Relaxed surfaces of LiSbO3 (Pnna)

Miller indices refer to the conventional cell with roughly a = 5.2 Å, b = 4.9 Å, c = 8.5 Å. A slab's termination, or an adsorbate's site, needn't be the most stable one. Unless it was free, the lattice is the bulk crystal's, which may come from another functional.

A (011) slab (12 Li, 36 O and 12 Sb atoms), relaxed in r2SCAN with the first 24 atoms held:
60
Lattice="5.1972 0 0 0 9.8251 0 0 0 26.9241" pbc="T T F"
Li 3.898 0.199 11.297
Li 1.299 5.111 11.297
O 2.99 2.382 11.383
O 2.208 7.294 11.383
O 0.391 3.578 12.07
O 4.806 8.49 12.07
Sb 1.299 1.775 12.203
Sb 3.898 6.688 12.203
O 2.123 0.019 12.605
O 3.074 4.932 12.605
Sb 3.898 3.175 13.007
Sb 1.299 8.088 13.007
O 4.806 1.373 13.14
O 0.391 6.286 13.14
O 2.208 2.569 13.826
O 2.99 7.481 13.826
Li 1.299 4.752 13.912
Li 3.898 9.664 13.912
O 4.722 3.713 14.727
O 0.475 8.625 14.727
Li 1.299 2.674 15.541
Li 3.898 7.587 15.541
O 2.208 4.857 15.627
O 2.99 9.77 15.627
O 2.935 4.748 7.208
O 2.262 9.66 7.208
O 4.803 0.935 7.729
O 0.394 5.847 7.729
Sb 1.371 4.188 8.184
Sb 3.826 9.101 8.184
O 2.043 2.391 8.367
O 3.154 7.303 8.367
Sb 1.251 0.633 8.746
Sb 3.947 5.546 8.746
O 4.856 3.754 9.005
O 0.341 8.667 9.005
Li 3.837 2.241 9.58
Li 1.36 7.154 9.58
O 2.927 0.095 9.701
O 2.27 5.008 9.701
O 0.453 1.218 10.473
O 4.744 6.13 10.473
O 0.375 1.121 16.239
O 4.823 6.033 16.239
Sb 3.891 4.257 16.415
Sb 1.307 9.169 16.415
O 3.023 2.514 16.824
O 2.174 7.427 16.824
Sb 3.886 0.783 17.289
Sb 1.312 5.695 17.289
O 0.336 3.852 17.471
O 4.861 8.764 17.471
Li 1.102 2.112 17.997
Li 4.095 7.025 17.997
O 2.161 0.139 18.084
O 3.036 5.052 18.084
O 4.748 1.301 18.897
O 0.449 6.214 18.897
Li 4.616 4.677 19.162
Li 0.581 9.589 19.162

A (011) slab (24 Li, 72 O and 24 Sb atoms), relaxed in r2SCAN:
120
Lattice="9.8251 0 0 0 10.3945 0 0 0 27.01" pbc="T T F"
O 0.968 0.478 7.194
O 5.881 4.719 7.194
Li 5.218 6.315 7.803
Li 0.305 9.277 7.803
O 7.151 2.139 7.98
O 2.239 3.058 7.98
Li 5.143 1.45 8.102
Li 0.23 3.747 8.102
O 7.21 7.482 8.141
O 2.297 8.11 8.141
O 3.573 0.397 8.634
O 8.485 4.8 8.634
Sb 1.681 1.278 8.688
Sb 6.594 3.919 8.688
O 3.469 5.621 8.745
O 8.382 9.97 8.745
Sb 1.789 6.579 9.207
O 9.794 7.281 9.226
O 4.882 8.311 9.226
Sb 6.701 9.013 9.207
O 9.771 2.183 9.278
O 4.858 3.014 9.278
Sb 8.028 1.361 9.58
Sb 3.116 3.836 9.58
Sb 8.058 6.403 9.663
Sb 3.145 9.189 9.663
O 6.183 0.395 9.763
O 1.271 4.803 9.763
O 6.299 5.546 9.891
O 1.387 10.046 9.891
O 2.487 2.17 10.39
O 7.399 3.027 10.39
Li 4.673 1.369 10.571
Li 9.586 3.828 10.571
Li 4.75 6.377 10.643
Li 9.663 9.215 10.643
O 2.592 7.506 10.683
O 7.505 8.086 10.683
O 8.56 0.499 11.331
O 3.648 4.698 11.331
O 8.646 5.638 11.387
O 3.734 9.954 11.387
Li 2.55 1.21 12.027
Li 7.462 3.987 12.027
O 4.809 2.211 12.272
O 9.722 2.986 12.272
O 4.856 7.4 12.304
O 9.768 8.192 12.304
Li 2.703 6.553 12.397
Li 7.616 9.039 12.397
O 1.098 0.395 12.99
O 6.011 4.802 12.99
O 1.109 5.582 12.961
O 6.021 10.01 12.961
Sb 9.098 1.299 13.064
Sb 4.186 3.898 13.064
Sb 9.149 6.497 13.111
Sb 4.236 9.095 13.111
O 7.341 2.111 13.477
O 2.429 3.086 13.477
O 7.396 7.308 13.533
O 2.484 8.284 13.533
Sb 5.589 1.299 13.899
Sb 0.677 3.898 13.899
Sb 5.639 6.496 13.946
Sb 0.727 9.096 13.946
O 3.804 0.385 14.049
O 8.716 4.812 14.049
O 3.814 5.592 14.02
O 8.727 9.999 14.02
Li 2.209 1.355 14.613
Li 7.122 3.842 14.613
O 0.057 2.202 14.706
O 4.969 2.995 14.706
O 0.103 7.408 14.738
O 5.016 8.184 14.738
Li 2.363 6.407 14.983
Li 7.275 9.184 14.983
O 6.091 0.44 15.623
O 1.179 4.757 15.623
O 6.177 5.696 15.679
O 1.265 9.896 15.679
O 2.32 2.309 16.327
O 7.233 2.889 16.327
Li 0.162 1.18 16.367
Li 5.075 4.018 16.367
Li 0.239 6.567 16.439
Li 5.152 9.025 16.439
O 2.426 7.367 16.62
O 7.338 8.224 16.62
O 8.438 0.349 17.119
O 3.526 4.848 17.119
O 8.554 5.592 17.247
O 3.642 10 17.247
Sb 6.68 1.206 17.347
Sb 1.767 3.991 17.347
Sb 6.709 6.558 17.43
Sb 1.797 9.034 17.43
O 4.967 7.38 17.732
O 0.054 8.212 17.732
Sb 3.124 1.382 17.803
O 4.944 2.084 17.784
O 0.031 3.113 17.784
Sb 8.036 3.816 17.803
O 1.443 0.424 18.266
O 6.356 4.773 18.266
Sb 3.232 6.476 18.322
Sb 8.144 9.116 18.322
O 1.34 5.594 18.376
O 6.252 9.997 18.376
O 7.528 2.285 18.869
O 2.615 2.913 18.869
Li 9.595 6.647 18.908
Li 4.682 8.945 18.908
O 7.586 7.336 19.03
O 2.674 8.255 19.03
Li 9.52 1.117 19.207
Li 4.607 4.08 19.207
O 3.944 5.675 19.816
O 8.857 9.917 19.816

A (012) slab (16 Li, 48 O and 16 Sb atoms), relaxed in r2SCAN with the first 28 atoms held:
80
Lattice="5.1972 0 0 0 12.9758 0 0 0 26.8422" pbc="T T F"
Sb 1.299 4.112 11.206
Li 1.299 7.561 11.441
O 2.99 12.665 11.393
O 0.391 5.859 11.67
O 4.806 3.426 11.959
Li 3.898 1.724 12.188
O 2.208 9.596 12.236
Sb 3.898 5.173 12.424
O 0.475 0.476 12.618
O 3.074 6.964 12.618
Sb 3.898 8.755 12.812
O 2.208 4.331 13
Li 3.898 12.204 13.048
O 4.806 10.501 13.276
O 0.391 8.068 13.566
O 2.99 1.263 13.843
Li 1.299 6.366 13.795
Sb 1.299 9.815 14.03
O 4.722 5.118 14.224
O 2.123 11.606 14.224
Sb 1.299 0.421 14.419
O 2.99 8.974 14.606
Li 1.299 3.87 14.654
O 0.391 2.168 14.883
O 4.806 12.711 15.172
O 2.208 5.905 15.449
Li 3.898 11.008 15.401
Sb 3.898 1.482 15.637
O 0.751 2.76 6.753
O 1.444 5.977 7.171
O 2.798 8.542 7.419
Li 0.526 1.013 7.549
Sb 1.541 4.095 7.709
O 4.728 12.397 7.851
O 3.318 3.898 8.15
Sb 1.232 7.67 8.123
Li 1.051 11.307 8.243
O 0.279 9.421 8.254
O 4.72 7.066 8.814
O 2.151 0.301 8.996
Li 4.082 5.326 9.132
Sb 3.804 8.841 9.164
O 0.529 4.214 9.384
O 2.971 10.593 9.415
Sb 3.876 12.43 9.524
Li 3.86 2.864 9.701
O 2.182 7.833 9.815
O 4.816 1.233 10.019
O 0.34 11.743 10.432
O 2.976 4.997 10.651
Li 1.307 10.179 10.691
Sb 1.284 0.505 10.8
O 2.114 2.333 10.944
O 4.675 8.816 10.968
O 3.083 3.26 15.899
O 0.522 9.753 15.874
Sb 3.913 5.089 16.042
O 2.221 0.597 16.191
Li 3.89 8.391 16.151
O 4.857 6.827 16.41
O 0.381 4.36 16.823
O 3.015 10.736 17.027
Li 1.337 2.73 17.141
Sb 1.321 6.14 17.318
O 2.226 7.976 17.427
O 4.668 1.38 17.458
Li 1.115 0.268 17.71
Sb 1.393 9.729 17.679
O 3.046 5.293 17.846
O 0.478 11.504 18.028
Li 4.146 7.263 18.6
O 4.918 9.149 18.588
O 1.879 1.696 18.693
Sb 3.965 10.9 18.719
O 0.469 6.173 18.991
Sb 3.656 1.499 19.133
Li 4.671 4.581 19.293
O 2.399 10.028 19.423
O 3.754 12.593 19.672
O 4.446 2.834 20.089

A (101) slab (12 Li, 36 O and 12 Sb atoms), relaxed in r2SCAN:
60
Lattice="4.8935 0 0 0 9.9798 0 0 0 27.5402" pbc="T T F"
O 3.201 1.758 7.041
O 4.139 6.748 7.041
Li 4.561 4.924 7.306
Li 2.779 9.914 7.306
O 3.417 4.132 8.622
O 3.923 9.122 8.622
O 1.344 0.772 8.682
Sb 2.618 2.294 8.702
O 1.103 5.762 8.682
Sb 4.723 7.284 8.702
O 1.416 3.259 9.938
O 1.031 8.249 9.938
Sb 0.102 0.062 10.001
Sb 2.344 5.052 10.001
O 3.795 1.644 10.112
O 3.546 6.634 10.112
Li 4.888 2.972 11.291
Li 2.452 7.962 11.291
O 3.402 4.211 11.538
O 3.939 9.201 11.538
O 1.096 0.769 11.557
O 1.35 5.759 11.557
Li 2.458 2.094 11.866
Li 4.883 7.084 11.866
O 3.898 1.743 13.063
O 1.226 3.408 13.083
Sb 2.433 4.982 13.07
O 3.442 6.733 13.063
O 1.221 8.398 13.083
Sb 0.014 9.972 13.07
O 0.995 0.963 14.478
Sb 4.879 2.715 14.47
O 3.672 4.288 14.457
O 1.452 5.953 14.478
Sb 2.461 7.705 14.47
O 3.668 9.278 14.457
Li 2.436 0.613 15.675
Li 0.011 5.603 15.675
O 3.797 1.938 15.983
O 0.955 3.485 16.002
O 3.543 6.928 15.983
O 1.492 8.475 16.002
Li 2.441 4.724 16.249
Li 0.005 9.714 16.249
O 1.099 1.062 17.429
O 1.348 6.052 17.429
Sb 4.791 2.644 17.539
Sb 2.549 7.634 17.539
O 3.862 4.438 17.602
O 3.478 9.428 17.602
Sb 2.276 0.413 18.838
Sb 0.171 5.402 18.838
O 3.55 1.935 18.859
O 0.97 3.564 18.918
O 3.79 6.925 18.859
O 1.476 8.554 18.918
Li 2.114 2.772 20.234
Li 0.332 7.762 20.234
O 1.693 0.949 20.5
O 0.754 5.939 20.5
